Relaxed surfaces of Sc8C5F3 (P-4m2)

Miller indices refer to the conventional cell with roughly a = 4.6 Å, c = 9.6 Å. A slab's termination, or an adsorbate's site, needn't be the most stable one. Unless it was free, the lattice is the bulk crystal's, which may come from another functional.

A (100) slab (15 C, 9 F and 24 Sc atoms), relaxed in r2SCAN with the first 16 atoms held:
48
Lattice="4.6214 0 0 0 9.5474 0 0 0 26.4536" pbc="T T F"
C 0 0 12.071
Sc 2.311 0.123 12.071
Sc 0 2.153 12.071
C 2.311 2.439 12.071
Sc 2.311 4.566 12.071
F 0 4.774 12.071
F 2.311 7.177 12.071
Sc 0 7.395 12.071
C 2.311 0 14.382
Sc 2.311 2.342 14.382
F 0 2.37 14.382
C 2.311 4.774 14.382
Sc 0 4.981 14.382
C 0 7.109 14.382
Sc 2.311 7.205 14.382
Sc 0 9.424 14.382
Sc 0 2.1 7.281
C 0 9.489 7.339
F 0 4.953 7.449
F 2.311 7.064 7.39
Sc 2.311 0.13 7.54
C 2.311 2.467 7.452
Sc 2.311 4.576 7.618
Sc 0 7.39 7.567
C 2.311 0.023 9.708
C 2.311 4.762 9.742
C 0 7.136 9.75
Sc 2.311 2.332 9.765
F 0 2.36 9.77
Sc 0 4.988 9.777
Sc 2.311 7.218 9.779
Sc 0 9.45 9.774
C 0 0.004 16.721
Sc 2.311 0.116 16.701
Sc 0 2.155 16.7
C 2.311 2.422 16.703
Sc 2.311 4.575 16.717
F 0 4.715 16.666
F 2.311 7.217 16.679
Sc 0 7.391 16.696
Sc 2.311 2.346 18.926
F 0 2.401 18.904
C 2.311 4.745 18.915
C 0 7.131 18.851
Sc 0 9.407 18.979
C 2.311 0.077 19.057
Sc 0 5.016 19.059
Sc 2.311 7.212 19.063

A (001) slab (10 C, 6 F and 16 Sc atoms), relaxed in r2SCAN with the first 16 atoms held:
32
Lattice="4.6214 0 0 0 4.6214 0 0 0 31.8671" pbc="T T F"
Sc 2.311 0 12.308
C 0 0 12.431
C 2.311 2.311 12.431
Sc 0 2.311 12.555
Sc 0 0 14.584
F 2.311 0 14.801
Sc 2.311 2.311 14.773
C 0 2.311 14.87
Sc 0 2.311 16.997
F 0 0 17.205
C 2.311 2.311 17.205
Sc 2.311 0 17.412
C 2.311 0 19.54
F 0 2.311 19.608
Sc 2.311 2.311 19.636
Sc 0 0 19.826
F 0 0 7.706
Sc 0 2.311 7.704
C 2.311 2.311 7.688
Sc 2.311 0 7.861
C 2.311 0 9.993
F 0 2.311 9.994
Sc 2.311 2.311 10.11
Sc 0 0 10.266
Sc 2.311 0 21.849
C 0 0 21.959
C 2.311 2.311 21.986
Sc 0 2.311 22.109
Sc 0 0 24.201
Sc 2.311 2.311 24.177
F 2.311 0 24.319
C 0 2.311 24.363

A (201) slab (25 C, 15 F and 40 Sc atoms), relaxed in r2SCAN with the first 34 atoms held:
80
Lattice="4.6214 0 0 0 19.6461 0 0 0 27.2444" pbc="T T F"
F 0 3.553 11.376
C 2.311 13.376 11.376
Sc 0 13.577 11.425
F 2.311 5.889 11.942
C 0 15.645 11.926
Sc 2.311 15.739 11.948
Sc 0 6.1 11.993
C 0 8.192 12.499
Sc 2.311 8.312 12.528
Sc 0 17.895 12.47
C 2.311 18.015 12.499
Sc 0 10.284 13.006
Sc 2.311 0.646 13.05
F 0 0.673 13.057
C 2.311 10.563 13.073
C 2.311 3.009 13.622
Sc 2.311 12.63 13.573
F 0 12.832 13.622
Sc 0 3.211 13.671
C 0 5.279 14.172
Sc 2.311 5.372 14.194
F 2.311 15.168 14.188
Sc 0 15.38 14.239
Sc 0 7.529 14.716
C 2.311 7.649 14.745
C 0 17.472 14.745
Sc 2.311 17.592 14.774
C 2.311 0.196 15.319
Sc 2.311 9.925 15.296
F 0 9.952 15.303
Sc 0 19.564 15.252
Sc 2.311 2.264 15.819
F 0 2.465 15.868
C 2.311 12.289 15.868
F 2.311 7.28 7.434
Sc 0 7.318 7.575
C 0 9.351 7.939
Sc 2.311 9.442 8.151
Sc 0 11.443 8.359
C 2.311 11.731 8.591
Sc 0 4.362 9.212
F 0 14.079 9.16
C 2.311 4.288 9.329
Sc 2.311 13.718 9.26
C 0 6.483 9.583
Sc 2.311 6.483 9.647
F 2.311 16.133 9.601
Sc 0 16.39 9.843
C 0 18.45 10.141
C 2.311 8.843 10.235
Sc 0 8.681 10.263
Sc 2.311 18.6 10.381
Sc 0 0.92 10.527
Sc 2.311 11.031 10.824
F 0 11.066 10.834
C 2.311 1.121 10.853
Sc 2.311 3.241 11.219
Sc 0 12.579 15.956
C 0 14.658 16.297
F 2.311 4.816 16.427
Sc 0 4.973 16.456
Sc 2.311 14.778 16.471
Sc 0 16.845 16.924
C 0 7.08 17.021
Sc 2.311 7.177 16.965
C 2.311 16.998 17.048
Sc 2.311 19.25 17.459
F 0 19.264 17.454
Sc 0 9.201 17.575
C 2.311 9.449 17.679
F 0 11.572 17.925
Sc 2.311 11.552 17.904
C 2.311 1.876 18.011
Sc 0 2.095 18.189
C 0 4.186 18.5
Sc 2.311 4.181 18.708
Sc 0 6.342 19.129
C 2.311 6.484 19.294
Sc 2.311 8.482 19.711
F 0 8.616 19.759

A (101) slab (15 C, 9 F and 24 Sc atoms), relaxed in r2SCAN with the first 20 atoms held:
48
Lattice="4.6214 0 0 0 10.6071 0 0 0 27.3646" pbc="T T F"
F 2.311 4.447 11.61
F 0 9.72 11.595
Sc 2.311 9.695 11.583
Sc 0 4.643 11.705
C 2.311 1.276 12.642
C 0 6.58 12.642
Sc 0 1.463 12.733
Sc 2.311 6.691 12.696
Sc 0 8.518 13.58
C 0 3.378 13.66
Sc 2.311 3.465 13.702
C 2.311 8.775 13.705
Sc 2.311 0.083 14.632
F 0 0.27 14.722
Sc 0 5.462 14.668
C 2.311 5.573 14.722
Sc 2.311 7.682 15.743
F 2.311 2.433 15.769
F 0 7.707 15.755
Sc 0 2.629 15.864
F 2.311 6.646 7.485
Sc 0 6.656 7.621
C 0 8.543 8.399
Sc 0 3.483 8.616
Sc 2.311 8.61 8.636
C 2.311 3.404 8.704
Sc 0 10.505 9.226
C 0 5.465 9.446
C 2.311 0.036 9.548
Sc 2.311 5.463 9.504
Sc 2.311 2.008 10.349
F 0 2.239 10.53
Sc 0 7.484 10.549
C 2.311 7.615 10.578
C 0 4.563 16.841
Sc 2.311 4.676 16.806
C 2.311 9.83 16.879
Sc 0 10.086 16.967
C 0 1.448 17.696
Sc 0 6.517 17.825
Sc 2.311 1.49 17.868
C 2.311 6.716 17.973
F 0 8.718 18.697
Sc 2.311 8.697 18.692
Sc 0 3.438 18.759
C 2.311 3.516 18.942
Sc 2.311 5.391 19.775
F 0 5.487 19.844
